Relaxed structures: I4/mmm In(101) on I4/mmm Sr3Ti2O7(001)

5 cells of In(101) on 3 of Sr3Ti2O7(001), with [1-3-1] along [1-10]; the film is strained by −0.5% and −4.0% in the plane and +3.8% along its normal. The learned potential PET-MAD placed the film on the substrate, for up to three pairs of terminations. DFT then relaxed up to 6 Å on each side of the interface, with the rest of the substrate held and the rest of the film rigid, and the same atoms of each slab alone.

The interface (In25O42Sr18Ti12), relaxed in r2SCAN+rVV10:
97
Lattice="3.896 3.896 0 -7.7921 3.896 0 0 0 46.08" pbc="T T F"
O -3.9 3.893 7.018
O -0.004 3.893 7.018
O 3.892 3.893 7.018
Sr -1.94 1.952 7.218
Sr -5.836 5.848 7.218
Sr -1.94 5.848 7.218
Ti -7.787 3.898 8.927
Ti -3.891 3.898 8.927
Ti 0.005 3.898 8.927
O -0.001 1.946 8.967
O -5.845 3.894 8.967
O -1.949 3.894 8.967
O 1.947 3.894 8.967
O -3.897 5.842 8.967
O -0.001 5.842 8.967
Sr -1.943 1.949 10.95
O -3.898 3.894 10.935
O -0.002 3.894 10.935
O 3.894 3.894 10.935
Sr -5.839 5.845 10.95
Sr -1.943 5.845 10.95
Ti 0 0 12.904
O -3.896 1.948 12.875
O 0 1.948 12.875
O -5.844 3.896 12.875
Ti -3.896 3.896 12.904
O -1.948 3.896 12.875
Ti 0 3.896 12.904
O 1.948 3.896 12.875
O -3.896 5.844 12.875
Sr -1.948 1.948 14.672
Sr 1.948 1.948 14.672
Sr -1.948 5.844 14.672
O 0 0 14.861
O -3.896 3.896 14.861
O 0 3.896 14.861
O -1.948 1.948 17.147
O 1.948 1.948 17.147
O -1.948 5.844 17.147
Sr 0 0 17.336
Sr -3.896 3.896 17.336
Sr 0 3.896 17.336
O -3.896 1.948 19.133
Ti -1.948 1.948 19.104
O 0 1.948 19.133
Ti 1.948 1.948 19.104
O -5.844 3.896 19.133
O -1.948 3.896 19.133
O 1.948 3.896 19.133
O -3.896 5.844 19.133
Ti -1.948 5.844 19.104
Sr 0 0 21.084
O -1.968 1.967 21.092
Sr -3.905 3.905 21.076
Sr 0.009 3.887 21.076
O -5.843 5.843 21.056
O -1.928 5.825 21.093
O -0.009 1.95 23.015
O -5.843 3.885 23.019
O 1.947 3.905 23.018
O -3.886 5.842 23.019
Ti -1.948 1.948 23.052
Ti 1.948 1.949 23.078
O -1.949 3.896 23.079
Ti -1.949 5.845 23.053
O 0 5.843 23.083
Sr -3.935 3.934 24.822
Sr 0.036 3.857 24.82
Sr 0.001 0.003 24.87
O 1.947 1.946 24.928
O -1.91 1.917 25.033
O -1.98 5.873 25.038
In -2.189 2.152 27.343
In -1.749 5.621 27.352
In 0.764 3.086 28.215
In -4.707 4.681 28.24
In 3.857 3.87 28.408
In -1.088 3.822 30.585
In -4.112 2.934 30.692
In 2.054 4.661 30.824
In 1.357 1.473 30.909
In -3.279 6.051 30.886
In -0.188 1.866 33.589
In -5.642 3.424 33.589
In -2.525 4.203 33.589
In 0.591 4.982 33.589
In -4.863 6.541 33.589
In -1.985 2.369 36.345
In 1.132 3.148 36.345
In -7.44 3.927 36.345
In -4.323 4.707 36.345
In -1.206 5.486 36.345
In -3.779 2.89 39.115
In -0.662 3.67 39.115
In 2.455 4.449 39.115
In -6.117 5.228 39.115
In -3 6.007 39.115

The strained slab of I4/mmm In(101) alone (In25), relaxed in r2SCAN+rVV10:
25
Lattice="3.896 3.896 0 -7.7921 3.896 0 0 0 25.6" pbc="T T F"
In 0.046 0.077 7.298
In -2.293 2.417 7.311
In 0.824 3.195 7.3
In -4.628 4.751 7.298
In -1.512 5.533 7.296
In 1.365 1.434 10.029
In -4.091 2.994 10.032
In -0.972 3.772 10.033
In 2.146 4.55 10.031
In -3.311 6.11 10.028
In -0.441 1.953 12.793
In 2.676 2.732 12.793
In -5.895 3.512 12.793
In -2.778 4.291 12.793
In 0.339 5.07 12.793
In 0.1 0.119 15.549
In -2.238 2.457 15.549
In 0.879 3.236 15.549
In -4.576 4.794 15.549
In -1.459 5.573 15.549
In -4.032 2.978 18.319
In -0.915 3.757 18.319
In 2.202 4.536 18.319
In -6.369 5.316 18.319
In -3.253 6.095 18.319
